Relaxed point defects in GeSi11C12 (P31m)

Each is one defect in a periodic cell, named by the atoms that it adds and removes. Nearby atoms may have rearranged, and its site needn't be the most stable one. Unless it was free, the lattice is the bulk crystal's, which may come from another functional.

One C vacancy (C47Ge4Si44, charge -4), loosely relaxed in r2SCAN:
95
Lattice="0 0 10.1211 10.7022 0 0 5.3511 9.2684 0" pbc="T T T"
Si 2.647 1.543 0.004
Si 8.04 1.519 0.001
Si 5.353 3.086 0.002
Si 10.72 3.07 0.001
Ge 2.679 4.637 0.005
Ge 8.031 4.628 0.004
Si 5.37 6.196 0.002
Si 10.705 6.18 0.002
Si 7.998 7.722 0.005
Si 13.393 7.746 0.001
Ge 10.699 9.267 0.005
Ge 10.691 -0.001 0.447
C 2.694 1.561 1.894
C 8.006 1.555 1.891
C 5.35 3.085 1.898
C 10.709 3.124 1.891
C 5.359 6.141 1.892
C 10.703 6.181 1.898
C 8.046 7.703 1.895
C 13.36 7.71 1.891
C 2.68 4.637 1.972
C 8.031 4.627 1.972
C 10.7 9.267 1.973
Si 9.924 1.379 2.447
Si 4.573 7.885 2.449
Si 1.565 -0.001 2.458
Si 4.44 1.548 2.532
Si 1.777 3.072 2.523
Si 7.143 3.069 2.529
Si 4.473 4.641 2.532
Si 9.824 4.624 2.531
Si 7.129 6.193 2.524
Si 12.495 6.196 2.528
Si 9.793 7.717 2.532
Si 12.514 9.266 2.524
C 4.463 1.546 4.436
C 9.808 1.551 4.439
C 1.782 3.082 4.432
C 7.133 3.087 4.435
C 4.464 4.628 4.436
C 9.815 4.637 4.435
C 7.133 6.184 4.433
C 12.484 6.178 4.434
C 4.457 7.715 4.44
C 9.814 7.72 4.436
C 7.145 9.267 4.442
C 12.497 9.266 4.432
Si 0.002 -0.001 5.046
Si 2.668 1.521 5.046
Si 8.05 1.548 5.046
Si 10.689 3.071 5.047
Si 5.338 6.194 5.047
Si 8.019 7.745 5.046
Si 13.402 7.717 5.046
Si 5.352 3.087 5.054
Si 2.675 4.628 5.054
Si 8.025 4.638 5.054
Si 10.703 6.178 5.053
Si 10.709 9.267 5.054
C 2.678 1.542 6.935
C 8.027 1.543 6.935
C 5.353 3.088 6.938
C 10.702 3.089 6.935
C 5.352 6.177 6.935
C 10.704 6.178 6.938
C 8.03 7.723 6.935
C 13.379 7.722 6.935
C 2.677 4.632 6.963
C 8.028 4.633 6.962
C 5.352 9.266 6.963
C 10.704 9.267 6.963
Si 0.893 1.546 7.611
Si 6.256 1.551 7.583
Si 3.567 3.07 7.585
Si 8.929 3.07 7.578
Si 6.229 4.64 7.583
Si 11.58 4.625 7.583
Si 3.578 6.195 7.579
Si 8.919 6.195 7.584
Si 6.245 7.72 7.612
Si 11.608 7.715 7.583
Si 8.898 9.267 7.578
Si 14.269 9.267 7.613
C 8.822 -0.001 9.448
C 11.642 1.633 9.449
C 6.292 7.633 9.449
C 6.272 1.606 9.467
C 3.609 3.032 9.468
C 8.956 3.027 9.467
C 6.177 4.622 9.467
C 11.527 4.644 9.467
C 3.605 6.238 9.469
C 8.961 6.234 9.467
C 11.624 7.66 9.466
C 8.848 9.267 9.47

One C vacancy (C47Ge4Si44, charge +2), relaxed in r2SCAN:
95
Lattice="0 0 10.1211 10.7022 0 0 5.3511 9.2684 0" pbc="T T T"
Ge 5.354 9.266 0.003
C 8.023 1.537 1.885
C 2.675 1.552 1.882
C 5.356 3.093 1.888
C 10.714 3.088 1.882
C 5.364 6.176 1.882
C 10.704 6.172 1.888
C 8.026 7.713 1.881
C 13.374 7.728 1.884
C 5.356 -0.001 1.964
C 2.675 4.631 1.965
C 8.027 4.635 1.965
Si 4.476 1.547 2.554
Si 9.733 1.681 2.573
Si 1.787 3.089 2.553
Si 7.124 3.101 2.554
Si 4.455 4.618 2.555
Si 9.807 4.648 2.555
Si 7.138 6.176 2.553
Si 12.475 6.164 2.554
Si 4.382 7.583 2.573
Si 9.827 7.719 2.554
Si 7.297 9.267 2.573
Si 12.486 9.267 2.555
C 4.458 1.548 4.44
C 9.815 1.539 4.422
C 1.786 3.088 4.438
C 7.135 3.083 4.44
C 4.466 4.634 4.441
C 9.817 4.631 4.441
C 7.137 6.177 4.438
C 12.486 6.181 4.441
C 4.463 7.726 4.422
C 9.808 7.718 4.44
C 7.132 9.266 4.421
C 12.487 9.267 4.439
Si 8.011 1.539 5.065
Si 2.68 1.561 5.065
Si 5.352 3.089 5.067
Si 10.716 3.1 5.065
Si 2.678 4.637 5.071
Si 8.03 4.628 5.072
Si 5.365 6.166 5.065
Si 10.703 6.176 5.067
Si 8.031 7.704 5.065
Si 13.361 7.727 5.065
Si 5.351 9.267 5.056
Si 10.698 9.267 5.07
C 2.671 1.539 6.944
C 8.034 1.541 6.945
C 5.352 3.088 6.942
C 10.702 3.081 6.944
C 5.351 6.185 6.944
C 10.704 6.177 6.942
C 8.022 7.726 6.943
C 13.386 7.725 6.944
C 2.677 4.632 6.965
C 8.027 4.633 6.966
C 5.352 9.267 6.95
C 10.704 9.267 6.965
Si 0.895 1.547 7.573
Si 6.247 1.554 7.574
Si 3.575 3.079 7.574
Si 8.923 3.081 7.576
Si 6.232 4.632 7.574
Si 11.583 4.634 7.573
Si 3.571 6.185 7.576
Si 8.926 6.187 7.574
Si 6.246 7.719 7.572
Si 11.599 7.712 7.574
Si 8.911 9.267 7.575
Si 14.266 9.267 7.573
C 8.856 -0.001 9.493
C 0.926 1.598 9.491
C 6.278 1.602 9.465
C 3.602 3.03 9.464
C 8.952 3.033 9.465
C 6.178 4.635 9.464
C 11.529 4.631 9.464
C 3.6 6.233 9.465
C 8.953 6.235 9.464
C 6.277 7.667 9.491
C 11.629 7.665 9.465
C 8.856 9.267 9.465
Si 2.691 1.543 10.099
Si 8.023 1.554 10.101
Si 5.353 3.089 10.103
Si 10.698 3.097 10.098
Ge 2.676 4.63 10.114
Ge 8.027 4.636 10.114
Si 5.347 6.168 10.099
Si 10.705 6.176 10.103
Si 8.042 7.722 10.098
Si 13.374 7.711 10.1
Ge 10.708 9.267 10.114

One C vacancy (C47Ge4Si44, charge -2), loosely relaxed in r2SCAN:
95
Lattice="0 0 10.1211 10.7022 0 0 5.3511 9.2684 0" pbc="T T T"
Ge 5.346 0.011 0.002
Ge 8.028 4.633 0.005
Ge 13.373 4.644 0.003
Si 5.343 6.225 0.012
Si 7.994 7.752 0.013
Ge 10.65 0.088 0.12
C 8.077 1.49 1.874
C 2.743 1.596 1.887
C 10.731 3.015 1.873
C 5.395 3.115 1.895
C 10.662 6.153 1.896
C 5.335 6.267 1.909
C 13.298 7.691 1.883
C 7.975 7.773 1.909
C 5.338 0.002 1.969
C 2.681 4.645 1.97
C 8.025 4.639 1.97
Si 10.062 1.073 2.43
Si 4.48 1.573 2.536
Si 7.194 3.047 2.524
Si 1.789 3.08 2.523
Si 9.819 4.563 2.528
Si 4.475 4.679 2.545
Si 7.117 6.216 2.548
Si 12.454 6.172 2.535
Si 9.769 7.729 2.545
Si 12.491 9.263 2.523
Si 1.718 0.143 2.593
Si 15.058 7.876 2.595
C 4.476 1.548 4.436
C 9.846 1.486 4.404
C 1.796 3.075 4.428
C 7.156 3.07 4.426
C 4.473 4.628 4.442
C 9.819 4.608 4.428
C 7.136 6.18 4.449
C 12.477 6.168 4.434
C 9.812 7.71 4.443
C 12.494 9.253 4.427
C 4.444 7.688 4.498
C 7.179 9.264 4.502
Si 8.071 1.521 5.02
Si 10.702 3.04 5.02
Si 5.373 3.084 5.05
Si 2.695 1.54 5.068
Si 2.677 4.624 5.055
Si 8.034 4.623 5.054
Si 5.348 6.173 5.077
Si 10.697 6.159 5.05
Si 8.035 7.724 5.078
Si 13.372 7.707 5.066
Si 5.366 9.247 5.083
Si 10.711 9.262 5.055
C 8.032 1.543 6.914
C 2.691 1.552 6.942
C 5.36 3.095 6.937
C 10.703 3.083 6.915
C 10.694 6.174 6.937
C 13.364 7.714 6.94
C 5.352 0 6.96
C 2.677 4.634 6.961
C 8.028 4.632 6.965
C 5.354 6.18 6.961
C 8.026 7.721 6.961
C 5.353 9.265 6.976
Si 3.553 0.004 7.582
Si 0.903 1.557 7.573
Si 6.259 1.557 7.57
Si 3.579 3.083 7.581
Si 8.93 3.069 7.567
Si 6.233 4.641 7.59
Si 11.575 4.626 7.57
Si 8.917 6.19 7.589
Si 14.272 6.192 7.582
Si 6.239 7.731 7.609
Si 11.592 7.711 7.579
Si 14.251 9.265 7.571
C 0.948 1.637 9.42
C 14.159 9.266 9.417
C 3.496 0.011 9.47
C 6.271 1.617 9.458
C 3.611 3.049 9.468
C 8.954 3.03 9.46
C 11.519 4.647 9.46
C 6.172 4.661 9.479
C 14.295 6.247 9.469
C 8.932 6.252 9.479
C 6.252 7.709 9.49
C 11.606 7.667 9.465
Si 8.031 1.53 10.114
Si 2.672 1.562 10.113
Si 5.36 3.106 10.119
Si 10.716 3.078 10.115
Si 10.685 6.181 10.119
Si 13.363 7.735 10.11

One C vacancy (C47Ge4Si44, charge -3, atomic moments summing to 0.5 μB), relaxed in r2SCAN:
95
Lattice="0 0 10.1211 10.7022 0 0 5.3511 9.2684 0" pbc="T T T"
Si 2.66 1.548 -0.001
Si 8.047 1.52 0.007
Si 5.358 3.087 0.001
Si 10.716 3.064 0.007
Ge 2.68 4.637 0.005
Ge 8.031 4.628 0.005
Si 5.363 6.193 -0.001
Si 10.701 6.175 0.001
Si 8.006 7.724 0.002
Ge 10.699 9.267 0.005
Ge 5.372 9.225 0.28
C 8.046 1.532 1.894
C 2.715 1.582 1.888
C 5.371 3.096 1.896
C 10.71 3.078 1.894
C 5.346 6.194 1.892
C 10.683 6.172 1.898
C 8.009 7.739 1.893
C 13.33 7.704 1.885
C 5.345 0.002 1.972
C 8.026 4.636 1.972
C 13.381 4.642 1.972
Si 1.599 0.096 2.481
Si 9.97 1.298 2.526
Si 4.456 1.559 2.534
Si 1.78 3.079 2.526
Si 7.164 3.064 2.529
Si 9.819 4.605 2.532
Si 4.474 4.659 2.534
Si 7.119 6.208 2.528
Si 12.477 6.189 2.532
Si 9.777 7.727 2.535
Si 15.173 7.909 2.477
Si 12.505 9.267 2.527
C 1.794 0.002 4.447
C 4.462 1.548 4.436
C 1.784 3.084 4.433
C 7.138 3.083 4.434
C 4.465 4.631 4.434
C 9.816 4.631 4.435
C 7.133 6.184 4.434
C 12.482 6.18 4.435
C 4.454 7.714 4.446
C 9.81 7.72 4.436
C 12.494 9.266 4.433
C 9.811 1.546 4.465
Si 5.34 6.19 5.047
Si 8.02 7.741 5.047
Si 5.355 0 5.054
Si 2.669 1.529 5.051
Si 8.047 1.543 5.052
Si 5.355 3.088 5.051
Si 10.695 3.072 5.054
Si 2.675 4.63 5.054
Si 8.026 4.635 5.053
Si 10.701 6.176 5.051
Si 13.395 7.72 5.05
Si 5.354 9.265 5.062
C 2.679 1.544 6.938
C 8.027 1.541 6.94
C 5.355 3.087 6.937
C 10.705 3.088 6.941
C 5.352 6.173 6.934
C 10.703 6.176 6.937
C 8.031 7.721 6.934
C 13.377 7.721 6.938
C 2.677 4.633 6.962
C 8.029 4.631 6.962
C 5.355 9.261 6.968
C 10.703 9.267 6.962
Si 0.894 1.544 7.602
Si 6.256 1.551 7.583
Si 3.572 3.074 7.581
Si 8.929 3.07 7.58
Si 6.231 4.637 7.581
Si 11.581 4.627 7.584
Si 3.577 6.193 7.577
Si 8.92 6.192 7.581
Si 6.247 7.714 7.592
Si 11.603 7.713 7.58
Si 8.9 9.267 7.576
Si 14.27 9.265 7.602
C 6.291 7.637 9.439
C 3.497 0 9.467
C 0.934 1.61 9.454
C 6.279 1.601 9.469
C 3.61 3.034 9.465
C 8.957 3.025 9.469
C 6.177 4.627 9.467
C 11.527 4.635 9.47
C 3.603 6.238 9.466
C 8.956 6.235 9.468
C 11.621 7.66 9.464
C 14.196 9.262 9.454
Si 13.382 7.737 10.118

One C vacancy (C47Ge4Si44, charge +1, atomic moments summing to 0.5 μB), loosely relaxed in r2SCAN:
95
Lattice="0 0 10.1211 10.7022 0 0 5.3511 9.2684 0" pbc="T T T"
Ge 0.112 0 0.07
C 7.996 1.541 1.895
C 2.692 1.567 1.867
C 10.698 3.041 1.89
C 5.352 3.106 1.891
C 5.347 6.223 1.89
C 10.699 6.158 1.89
C 8.042 7.699 1.867
C 13.345 7.722 1.895
C 8.019 4.634 1.965
C 13.37 4.631 1.966
C 10.695 9.267 1.965
Si 1.875 -0.001 2.461
Si 4.467 1.555 2.546
Si 1.779 3.08 2.544
Si 7.129 6.185 2.544
Si 9.817 7.711 2.546
Si 9.719 1.574 2.596
Si 7.121 3.097 2.554
Si 4.451 4.645 2.552
Si 9.802 4.622 2.551
Si 12.47 6.168 2.554
Si 15.069 7.692 2.597
Si 12.471 9.266 2.555
C 4.453 1.547 4.435
C 7.129 3.082 4.445
C 12.479 3.088 4.433
C 4.459 4.635 4.44
C 9.81 4.63 4.44
C 7.128 6.177 4.432
C 12.479 6.183 4.445
C 9.804 7.718 4.434
C 7.106 9.267 4.369
C 12.482 9.266 4.446
C 9.798 1.546 4.457
C 15.148 7.718 4.458
Si 2.667 1.549 5.037
Si 8.017 7.716 5.038
Si 8.008 1.538 5.08
Si 5.346 3.089 5.064
Si 10.704 3.096 5.066
Si 8.023 4.63 5.068
Si 13.374 4.636 5.068
Si 5.353 6.169 5.067
Si 10.697 6.177 5.064
Si 13.359 7.726 5.081
Si 10.693 9.267 5.067
Si 16.044 9.266 5.061
C 2.674 1.537 6.923
C 5.357 3.088 6.941
C 10.704 3.086 6.943
C 5.352 6.179 6.944
C 10.707 6.178 6.941
C 8.024 7.729 6.923
C 8.035 1.536 6.961
C 2.677 4.633 6.965
C 8.028 4.632 6.965
C 13.386 7.729 6.962
C 5.363 9.267 6.956
C 10.705 9.267 6.965
Si 0.902 1.551 7.569
Si 6.251 1.552 7.581
Si 3.577 3.078 7.565
Si 8.926 3.079 7.581
Si 6.233 4.634 7.579
Si 11.584 4.632 7.578
Si 3.575 6.187 7.582
Si 8.928 6.188 7.564
Si 6.253 7.715 7.569
Si 11.601 7.714 7.582
Si 8.909 9.267 7.565
Si 14.286 9.267 7.602
C 0.95 1.617 9.46
C 6.288 1.598 9.47
C 3.619 3.037 9.454
C 8.957 3.03 9.47
C 6.183 4.638 9.47
C 11.534 4.628 9.47
C 3.605 6.235 9.471
C 8.969 6.229 9.453
C 6.301 7.651 9.461
C 11.639 7.668 9.471
C 8.859 9.267 9.458
C 14.261 9.267 9.53
Si 8.04 1.544 10.116
Si 2.701 1.556 10.088
Si 5.365 3.092 10.108
Si 10.706 3.082 10.104
Ge 2.682 4.631 10.116
Ge 8.033 4.635 10.116
Si 5.354 6.184 10.105
Si 10.715 6.173 10.108
Si 8.051 7.71 10.088
Si 13.39 7.721 10.117
Ge 10.709 9.267 10.117

One C vacancy (C47Ge4Si44, charge -1, atomic moments summing to 0.5 μB), loosely relaxed in r2SCAN:
95
Lattice="0 0 10.1211 10.7022 0 0 5.3511 9.2684 0" pbc="T T T"
Ge 2.681 4.635 0
Ge 8.032 4.629 -0.001
Ge 0.099 -0.001 0.144
C 7.988 1.537 1.89
C 2.713 1.57 1.876
C 10.694 2.961 1.898
C 5.357 3.13 1.894
C 10.698 6.136 1.894
C 5.341 6.304 1.897
C 8.055 7.703 1.877
C 13.327 7.723 1.89
C 8.02 4.633 1.968
C 13.37 4.634 1.968
C 10.682 9.267 1.966
Si 1.796 0.009 2.466
Si 4.461 1.567 2.54
Si 1.779 3.061 2.536
Si 7.134 3.085 2.54
Si 9.809 4.571 2.543
Si 4.458 4.695 2.543
Si 7.127 6.206 2.536
Si 12.478 6.178 2.54
Si 9.806 7.702 2.54
Si 12.461 9.267 2.538
Si 9.754 1.304 2.583
Si 15.087 7.95 2.583
C 4.463 1.552 4.434
C 1.783 3.082 4.434
C 7.134 3.084 4.438
C 4.463 4.642 4.436
C 9.814 4.623 4.436
C 7.133 6.182 4.434
C 12.483 6.181 4.438
C 9.811 7.714 4.434
C 7.142 9.267 4.42
C 12.484 9.267 4.438
C 9.803 1.538 4.471
C 15.15 7.723 4.471
Si 2.677 1.537 5.047
Si 8.026 7.728 5.047
Si 8.026 1.539 5.068
Si 5.353 3.095 5.055
Si 10.699 3.078 5.057
Si 8.025 4.632 5.06
Si 13.375 4.634 5.059
Si 5.347 6.187 5.058
Si 10.701 6.172 5.055
Si 13.374 7.725 5.069
Si 5.357 9.265 5.076
Si 10.699 9.267 5.059
C 2.683 1.543 6.929
C 8.028 1.54 6.949
C 5.356 3.092 6.938
C 10.704 3.085 6.938
C 5.352 6.18 6.939
C 10.706 6.173 6.939
C 8.034 7.723 6.93
C 13.378 7.726 6.949
C 2.677 4.633 6.963
C 8.028 4.632 6.964
C 5.364 9.266 6.966
C 10.705 9.267 6.962
Si 0.905 1.549 7.577
Si 6.252 1.554 7.58
Si 3.577 3.078 7.573
Si 8.927 3.073 7.58
Si 6.231 4.641 7.581
Si 11.582 4.625 7.582
Si 3.575 6.192 7.58
Si 8.927 6.188 7.573
Si 6.255 7.716 7.577
Si 11.602 7.711 7.581
Si 8.907 9.267 7.57
Si 14.276 9.267 7.599
C 0.953 1.613 9.436
C 6.302 7.653 9.437
C 3.505 -0.001 9.46
C 6.279 1.604 9.468
C 3.616 3.039 9.46
C 8.956 3.024 9.469
C 6.178 4.646 9.474
C 11.528 4.621 9.475
C 8.965 6.228 9.46
C 14.305 6.242 9.469
C 11.628 7.662 9.469
C 14.229 9.267 9.478
Ge 5.351 -0.001 10.12
Si 8.038 1.528 10.116
Si 2.686 1.554 10.1
Si 5.361 3.099 10.115
Si 10.711 3.052 10.116
Si 5.358 6.213 10.115
Si 10.71 6.166 10.115
Si 8.035 7.714 10.1
Si 13.387 7.736 10.116

One Si vacancy (C48Ge4Si43, charge -4), relaxed in r2SCAN:
95
Lattice="0 0 10.1211 10.7022 0 0 5.3511 9.2684 0" pbc="T T T"
Ge 5.345 0 0.007
Si 8.023 1.534 0.003
Si 2.668 1.554 0.001
Si 10.714 3.087 0.002
Ge 2.68 4.641 0.007
Ge 8.031 4.628 0.007
Si 5.363 6.181 0.003
Si 8.019 7.714 0.002
Si 13.375 7.734 0.003
C 8.016 1.543 1.884
C 2.677 1.556 1.882
C 5.351 3.089 1.895
C 10.709 3.099 1.882
C 5.358 6.169 1.884
C 10.702 6.18 1.895
C 8.03 7.712 1.883
C 13.366 7.726 1.884
C 0 0 1.966
C 5.344 0.001 1.976
C 2.678 4.64 1.975
C 8.03 4.629 1.975
Si 1.788 -0.001 2.599
Si 7.148 0 2.551
Si 4.444 1.55 2.567
Si 9.81 1.548 2.6
Si 1.777 3.079 2.55
Si 7.139 3.075 2.567
Si 4.471 4.643 2.566
Si 9.823 4.624 2.567
Si 7.129 6.189 2.551
Si 12.49 6.194 2.567
Si 4.459 7.719 2.599
Si 9.797 7.719 2.567
C 1.994 -0.001 4.36
C 7.142 0.001 4.441
C 9.711 1.722 4.363
C 1.781 3.087 4.44
C 7.133 6.181 4.44
C 4.359 7.545 4.362
C 4.483 1.566 4.454
C 7.108 3.1 4.454
C 4.465 4.602 4.454
C 9.816 4.666 4.454
C 12.46 6.17 4.454
C 9.835 7.702 4.455
Si 2.655 1.5 5.036
Si 8.079 1.549 5.037
Si 10.674 3.049 5.035
Si 5.323 6.219 5.036
Si 13.43 7.72 5.037
Si 8.006 7.768 5.037
Si 5.354 0.001 5.052
Si 5.352 3.091 5.061
Si 2.673 4.631 5.052
Si 8.024 4.638 5.052
Si 10.703 6.178 5.061
C 2.675 1.546 6.939
C 8.027 1.543 6.94
C 5.351 3.09 6.948
C 10.704 3.089 6.939
C 5.353 6.18 6.939
C 10.702 6.178 6.949
C 8.025 7.723 6.94
C 13.379 7.725 6.94
C 5.352 0 6.966
C 2.676 4.634 6.966
C 8.026 4.634 6.967
C 0.001 0.001 7.152
Si 3.541 0 7.565
Si 8.962 0 7.558
Si 0.87 1.508 7.557
Si 6.259 1.555 7.568
Si 3.567 3.071 7.569
Si 8.931 3.068 7.566
Si 6.225 4.644 7.569
Si 11.576 4.624 7.568
Si 3.58 6.201 7.566
Si 8.918 6.198 7.568
Si 11.61 7.714 7.569
Si 6.22 7.762 7.557
C 3.494 0 9.467
C 8.824 0 9.481
C 6.27 1.603 9.463
C 11.64 1.626 9.479
C 3.604 3.037 9.464
C 8.954 3.026 9.467
C 6.179 4.629 9.465
C 11.53 4.64 9.464
C 3.604 6.242 9.467
C 8.955 6.232 9.464
C 6.29 7.642 9.479
C 11.622 7.666 9.464
Ge 0 -0.001 10.116
Si 5.352 3.089 10.117
Si 10.703 6.179 10.118

One Si vacancy (C48Ge4Si43, charge -3, atomic moments summing to 0.5 μB), loosely relaxed in r2SCAN:
95
Lattice="0 0 10.1211 10.7022 0 0 5.3511 9.2684 0" pbc="T T T"
Si 2.671 1.554 0.003
Ge 2.682 4.64 0.007
Ge 8.03 4.631 0.003
Si 5.361 6.183 0.001
Si 8.019 7.716 0.001
Si 13.372 7.733 0.002
Ge 10.694 9.267 0.008
C 8.016 1.544 1.887
C 2.68 1.558 1.885
C 5.352 3.089 1.896
C 10.706 3.097 1.887
C 5.356 6.172 1.884
C 10.702 6.178 1.896
C 8.029 7.712 1.883
C 13.364 7.725 1.885
C 5.343 0 1.977
C 2.679 4.64 1.976
C 8.029 4.629 1.972
C 5.355 9.262 1.969
Si 9.813 1.536 2.545
Si 1.783 3.079 2.548
Si 7.129 6.19 2.548
Si 12.493 9.264 2.547
Si 1.8 0.001 2.599
Si 4.447 1.55 2.565
Si 7.134 3.079 2.556
Si 4.473 4.643 2.561
Si 9.821 4.629 2.556
Si 12.488 6.191 2.563
Si 9.795 7.716 2.563
Si 15.154 7.717 2.587
C 1.987 0.006 4.363
C 9.7 1.727 4.358
C 1.791 3.083 4.44
C 7.127 3.092 4.448
C 4.476 4.613 4.45
C 9.815 4.64 4.448
C 7.134 6.182 4.438
C 15.057 7.564 4.363
C 12.487 9.26 4.44
C 4.487 1.566 4.454
C 12.462 6.166 4.452
C 9.829 7.693 4.452
Si 2.664 1.497 5.042
Si 5.332 6.223 5.042
Si 13.417 7.716 5.044
Si 8.003 7.77 5.039
Si 8.032 1.528 5.063
Si 5.358 3.088 5.063
Si 10.715 3.072 5.064
Si 2.681 4.632 5.056
Si 8.023 4.641 5.057
Si 10.705 6.171 5.063
Si 10.699 9.263 5.056
C 2.677 1.544 6.942
C 8.026 1.542 6.946
C 5.354 3.092 6.948
C 10.707 3.088 6.946
C 5.352 6.185 6.938
C 10.701 6.176 6.948
C 8.024 7.727 6.939
C 13.378 7.724 6.941
C 2.677 4.634 6.967
C 8.027 4.636 6.966
C 10.702 9.267 6.967
C 10.699 0.009 7.145
Si 3.542 0 7.569
Si 0.874 1.506 7.565
Si 6.253 1.554 7.574
Si 3.568 3.071 7.57
Si 8.928 3.072 7.569
Si 6.225 4.648 7.569
Si 11.581 4.629 7.574
Si 3.579 6.201 7.569
Si 8.916 6.201 7.569
Si 11.609 7.714 7.57
Si 6.22 7.767 7.556
Si 14.312 9.266 7.564
C 3.494 0.001 9.469
C 8.824 0 9.483
C 0.939 1.627 9.483
C 6.268 1.604 9.467
C 3.605 3.037 9.464
C 8.954 3.026 9.466
C 6.178 4.631 9.464
C 11.53 4.64 9.468
C 8.954 6.233 9.463
C 14.305 6.243 9.467
C 6.288 7.645 9.477
C 11.62 7.665 9.463
Ge 0.002 0 10.108
Si 8.022 1.534 10.118
Si 5.351 3.092 10.118
Si 10.713 3.088 10.119
Si 10.702 6.18 10.118

One Ge vacancy (C48Ge3Si44, charge -4), relaxed in r2SCAN:
95
Lattice="0 0 10.1211 10.7022 0 0 5.3511 9.2684 0" pbc="T T T"
C 2.677 1.543 1.893
C 8.029 1.545 1.892
C 5.352 3.089 1.904
C 10.702 3.09 1.892
C 5.35 6.178 1.892
C 10.702 6.178 1.904
C 8.026 7.724 1.893
C 13.379 7.722 1.892
C 2.676 4.633 1.97
C 8.027 4.635 1.97
C 10.704 9.267 1.969
C 0.001 -0.001 2.067
Si 1.73 0 2.51
Si 7.155 0 2.532
Si 4.447 1.546 2.536
Si 9.84 1.497 2.507
Si 1.776 3.072 2.532
Si 7.141 3.075 2.536
Si 4.471 4.644 2.536
Si 9.821 4.623 2.536
Si 7.126 6.193 2.533
Si 12.492 6.191 2.536
Si 9.797 7.72 2.536
Si 4.488 7.77 2.507
C 7.146 0 4.439
C 4.465 1.547 4.439
C 9.8 1.567 4.441
C 1.782 3.081 4.439
C 7.132 3.091 4.438
C 4.461 4.628 4.439
C 9.813 4.638 4.439
C 7.131 6.186 4.44
C 12.483 6.176 4.438
C 4.448 7.7 4.441
C 9.816 7.719 4.439
C 7.163 9.266 4.442
Si 0 -0.001 5.049
Si 2.675 1.529 5.069
Si 8.041 1.551 5.069
Si 5.352 3.089 5.067
Si 10.692 3.082 5.069
Si 2.672 4.627 5.07
Si 8.023 4.641 5.07
Si 5.339 6.186 5.069
Si 10.703 6.178 5.067
Si 8.026 7.736 5.07
Si 13.391 7.717 5.069
Si 10.711 9.267 5.07
C 0 -0.001 6.943
C 2.682 1.538 6.936
C 8.028 1.552 6.936
C 5.351 3.089 6.946
C 10.695 3.092 6.936
C 5.344 6.175 6.936
C 10.702 6.179 6.947
C 8.033 7.728 6.936
C 13.379 7.715 6.936
C 5.36 0 6.972
C 2.672 4.626 6.972
C 8.023 4.641 6.971
Si 8.921 0 7.642
Si 11.591 1.541 7.642
Si 6.264 1.555 7.6
Si 3.564 3.063 7.601
Si 8.928 3.074 7.585
Si 6.222 4.647 7.601
Si 11.573 4.621 7.601
Si 3.576 6.194 7.586
Si 8.915 6.203 7.601
Si 6.239 7.726 7.643
Si 11.615 7.713 7.601
Si 8.899 9.267 7.586
C 8.73 0.001 9.413
C 11.689 1.712 9.411
C 6.337 7.556 9.412
C 6.268 1.619 9.483
C 3.619 3.029 9.484
C 8.952 3.036 9.469
C 6.166 4.616 9.484
C 11.517 4.653 9.484
C 3.599 6.231 9.469
C 8.97 6.238 9.484
C 11.62 7.649 9.484
C 8.855 9.267 9.47
Ge 5.356 -0.001 10.109
Si 2.612 1.535 10.09
Si 8.067 1.494 10.09
Si 10.728 3.032 10.089
Si 5.351 3.089 10.118
Ge 2.676 4.63 10.109
Ge 8.027 4.635 10.109
Si 5.375 6.235 10.089
Si 10.702 6.179 10.117
Si 7.963 7.731 10.09
Si 13.419 7.774 10.09

One Ge vacancy (C48Ge3Si44, charge -3, atomic moments summing to 0.5 μB), loosely relaxed in r2SCAN:
95
Lattice="0 0 10.1211 10.7022 0 0 5.3511 9.2684 0" pbc="T T T"
Si 5.35 3.103 -0.001
Si 5.327 6.214 0.005
Si 10.695 6.187 -0.001
Si 8.015 7.756 0.004
C 2.677 1.543 1.894
C 8.029 1.539 1.889
C 5.354 3.092 1.904
C 10.703 3.083 1.888
C 5.349 6.179 1.904
C 10.701 6.178 1.904
C 8.03 7.725 1.905
C 13.376 7.725 1.894
C 5.352 0.002 1.971
C 2.675 4.633 1.971
C 8.031 4.631 1.971
C 5.358 9.256 2.061
Si 1.729 0.002 2.517
Si 7.153 -0.001 2.538
Si 4.448 1.549 2.539
Si 9.842 1.488 2.5
Si 1.776 3.073 2.533
Si 7.144 3.071 2.537
Si 4.466 4.639 2.546
Si 9.826 4.619 2.537
Si 7.131 6.188 2.538
Si 12.492 6.192 2.539
Si 9.806 7.721 2.545
Si 15.186 7.771 2.516
C 4.467 1.547 4.439
C 9.8 1.563 4.433
C 1.782 3.079 4.437
C 7.133 3.088 4.438
C 4.461 4.627 4.446
C 9.815 4.638 4.438
C 7.133 6.185 4.443
C 12.484 6.175 4.439
C 4.446 7.699 4.446
C 9.818 7.721 4.446
C 7.161 9.267 4.446
C 12.498 9.266 4.442
Si 10.699 0.001 5.039
Si 5.363 0.002 5.072
Si 2.678 1.531 5.065
Si 8.041 1.548 5.066
Si 5.354 3.086 5.066
Si 10.691 3.079 5.059
Si 8.026 4.636 5.064
Si 13.371 4.624 5.069
Si 5.34 6.184 5.064
Si 10.705 6.176 5.067
Si 8.028 7.737 5.064
Si 13.388 7.716 5.072
C 10.693 0.008 6.945
C 2.681 1.536 6.932
C 8.027 1.551 6.934
C 5.347 3.092 6.948
C 10.696 3.088 6.928
C 5.347 6.178 6.94
C 10.703 6.177 6.948
C 8.033 7.726 6.94
C 13.381 7.714 6.939
C 5.361 0 6.975
C 2.671 4.626 6.973
C 8.024 4.639 6.968
Si 3.555 0.005 7.583
Si 8.907 0 7.646
Si 0.894 1.546 7.627
Si 6.264 1.559 7.594
Si 3.562 3.063 7.598
Si 8.928 3.07 7.578
Si 6.225 4.642 7.587
Si 11.571 4.616 7.593
Si 8.921 6.196 7.589
Si 14.271 6.192 7.584
Si 6.233 7.743 7.583
Si 11.615 7.712 7.598
C 0.993 1.692 9.41
C 6.346 7.555 9.41
C 14.09 9.258 9.415
C 3.514 0.012 9.47
C 6.276 1.635 9.479
C 3.618 3.035 9.483
C 8.949 3.033 9.463
C 6.173 4.647 9.474
C 11.502 4.644 9.479
C 8.949 6.242 9.476
C 14.286 6.234 9.47
C 11.616 7.651 9.482
Ge 5.367 0.009 10.114
Si 2.625 1.541 10.099
Si 8.073 1.487 10.09
Si 10.717 3.025 10.094
Ge 8.031 4.629 10.117
Ge 13.365 4.627 10.114
Si 13.409 7.779 10.095
